Relaxed surfaces of SiCo3Fe2 (P-3m1)

Miller indices refer to the conventional cell with roughly a = 4.0 Å, c = 4.9 Å. A slab's termination, or an adsorbate's site, needn't be the most stable one. Unless it was free, the lattice is the bulk crystal's, which may come from another functional.

A (01-12) slab (18 Co, 12 Fe and 6 Si atoms, net moment 63.6 μB), relaxed in r2SCAN:
36
Lattice="3.9781 0 0 0 8.4479 0 0 0 24.1433" pbc="T T F"
Fe 1.989 2.845 7.055
Si 1.989 5.661 7.103
Fe 1.989 8.432 7.1
Co 0 1.407 7.178
Co 0 4.283 7.167
Co 0 7.009 7.19
Co 1.989 1.41 9.081
Fe 0 2.814 9.062
Co 1.989 4.222 9.104
Fe 0 5.645 9.092
Co 1.989 7.048 9.113
Si 0 8.438 9.076
Fe 1.989 0.012 11.056
Co 0 1.401 11.066
Si 1.989 2.811 11.069
Co 0 4.214 11.088
Fe 1.989 5.614 11.098
Co 0 7.039 11.093
Fe 0 2.816 13.045
Co 1.989 1.39 13.05
Co 1.989 4.216 13.056
Si 0 5.619 13.074
Co 1.989 7.028 13.078
Fe 0 8.418 13.087
Co 0 1.382 15.03
Co 0 4.207 15.04
Fe 1.989 2.784 15.051
Fe 1.989 5.616 15.081
Co 0 7.02 15.063
Si 1.989 8.44 15.067
Co 1.989 1.421 16.953
Si 0 2.769 17.04
Co 1.989 4.146 16.976
Co 1.989 7.023 16.965
Fe 0 8.445 17.043
Fe 0 5.585 17.088

A (11-20) slab (18 Co, 12 Fe and 6 Si atoms, net moment 63.5 μB), relaxed in r2SCAN:
36
Lattice="4.888 0 0 0 6.8902 0 0 0 24.0852" pbc="T T F"
Si 0 0 7.082
Co 2.444 0 7.146
Fe 1.603 2.308 7.066
Fe 3.285 4.582 7.066
Co 4.056 2.277 7.173
Co 0.831 4.614 7.173
Si 0 3.445 9.049
Fe 3.275 1.137 9.058
Co 0.817 1.152 9.09
Co 2.444 3.445 9.066
Co 4.071 5.738 9.09
Fe 1.613 5.753 9.058
Fe 1.609 2.296 11.048
Fe 3.279 4.594 11.048
Si 0 0 11.052
Co 2.444 0 11.067
Co 4.074 2.301 11.052
Co 0.814 4.59 11.052
Co 0.814 1.145 13.033
Fe 3.279 1.149 13.037
Si 0 3.445 13.033
Co 2.444 3.445 13.019
Fe 1.609 5.741 13.037
Co 4.074 5.746 13.033
Si 0 0 15.036
Co 2.444 0 15.019
Fe 1.613 2.308 15.027
Co 4.071 2.293 14.995
Co 0.817 4.597 14.995
Fe 3.275 4.582 15.027
Co 0.831 1.169 16.912
Co 2.444 3.445 16.939
Co 4.056 5.722 16.912
Fe 3.285 1.137 17.019
Si 0 3.445 17.003
Fe 1.603 5.753 17.019

A (0001) slab (9 Co, 6 Fe and 3 Si atoms, net moment 31.7 μB), relaxed in r2SCAN with the first 6 atoms held:
18
Lattice="3.9781 0 0 -1.989 3.4451 0 0 0 28.0107" pbc="T T F"
Co 1.989 1.148 11.958
Si 0 0 12.772
Co 0 2.297 13.585
Fe 1.989 1.148 14.379
Co 0 0 15.216
Fe 0 2.297 16.053
Co 1.989 1.148 7.247
Si 0 0 7.954
Co 0 2.297 8.683
Fe 1.989 1.148 9.485
Co 0 0 10.353
Fe 0 2.297 11.131
Co 1.989 1.148 16.849
Si 0 0 17.626
Co 0 2.297 18.453
Fe 1.989 1.148 19.357
Co 0 0 19.99
Fe 0 2.297 20.811

A (10-10) slab (18 Co, 12 Fe and 6 Si atoms, net moment 63.1 μB), relaxed in r2SCAN:
36
Lattice="4.888 0 0 0 7.9561 0 0 0 24.4753" pbc="T T F"
Co 2.377 0.004 7.188
Si 4.815 0.003 7.254
Fe 3.248 1.998 8.247
Fe 3.259 5.957 8.227
Co 0.808 1.942 8.348
Co 0.816 6.017 8.333
Fe 1.669 3.978 9.24
Fe 1.584 0 9.407
Co 4.114 3.976 9.359
Co 4.015 0.001 9.457
Si 0.001 2.001 10.538
Co 2.445 1.993 10.542
Si 0.02 5.954 10.512
Co 2.464 5.963 10.518
Co 0.833 3.974 11.65
Fe 3.294 3.972 11.635
Co 0.797 0.004 11.692
Fe 3.257 0.007 11.697
Fe 1.594 1.995 12.841
Co 4.055 1.993 12.826
Fe 1.631 5.96 12.778
Co 4.091 5.963 12.783
Co 2.442 3.974 13.933
Si 4.887 3.966 13.938
Co 2.424 0.004 13.958
Si 4.868 0.014 13.963
Co 0.873 5.966 15.019
Co 0.774 1.991 15.116
Fe 3.304 5.967 15.069
Fe 3.219 1.989 15.235
Co 4.08 4.025 16.127
Co 4.072 7.906 16.143
Fe 1.629 0.01 16.248
Fe 1.64 3.969 16.228
Si 0.073 5.964 17.221
Co 2.511 5.963 17.287
